Relaxed surfaces of AgNi2O4 (P2/m)

Miller indices refer to the conventional cell with roughly a = 5.0 Å, b = 2.8 Å, c = 5.9 Å, beta = 96.8°. A slab's termination, or an adsorbate's site, needn't be the most stable one. Unless it was free, the lattice is the bulk crystal's, which may come from another functional.

A (111) slab (5 Ag, 10 Ni and 20 O atoms, net moment 5 μB), relaxed in r2SCAN:
35
Lattice="5.7369 0 0 0.7462 6.5041 0 0 0 23.9462" pbc="T T F"
O 3.318 5.834 7.427
O 6.161 5.886 7.577
Ag 2.879 1.36 7.798
Ni 1.857 4.738 7.811
Ni 4.743 4.733 7.835
O 0.436 3.524 8.07
O 3.274 3.487 8.075
Ag 0.198 0.343 9.583
O 1.785 4.766 9.835
Ni 0.425 3.505 9.92
Ni 3.282 3.515 9.946
O 4.743 4.719 9.852
O 4.8 2.207 10.098
O 1.818 2.277 10.098
O 3.331 3.412 11.83
O 6.083 3.5 11.813
Ni 1.878 2.206 11.973
Ni 4.747 2.206 11.973
Ag 5.12 5.458 11.973
O 3.411 0.912 12.133
O 0.426 1.001 12.116
O 1.939 2.135 13.849
O 4.694 2.205 13.848
Ni 0.475 0.897 14
Ni 3.332 0.907 14.026
O 2.718 6.15 14.111
O 5.497 6.198 14.094
Ag 3.559 4.07 14.363
O 0.483 0.926 15.871
O 3.321 0.888 15.876
Ag 0.878 3.052 16.148
Ni 2.646 6.178 16.135
Ni 5.497 6.183 16.111
O 4.079 5.031 16.369
O 1.185 5.083 16.519

A (10-1) slab (3 Ag, 6 Ni and 12 O atoms, net moment 3 μB), relaxed in r2SCAN with the first 7 atoms held:
21
Lattice="2.7964 0 0 0 7.2839 0 0 0 24.7557" pbc="T T F"
O 0 0.924 11.242
Ni 1.398 2.162 11.316
O 0 3.401 11.39
O 1.398 1.93 13.159
Ni 0 0.683 13.337
Ag 0 4.325 13.337
O 1.398 6.72 13.514
O 0 6.401 7.401
Ni 1.398 5.216 7.54
O 0 3.983 7.652
Ag 0 0.066 9.271
O 1.398 2.486 9.487
Ni 0 3.757 9.478
O 1.398 4.977 9.56
O 2.785 5.265 15.288
O 0.013 0.48 15.41
Ni 1.385 6.508 15.378
Ag 0.667 2.124 16.566
O 1.348 6.232 17.208
Ni 2.738 4.991 17.319
O 1.32 3.823 17.588
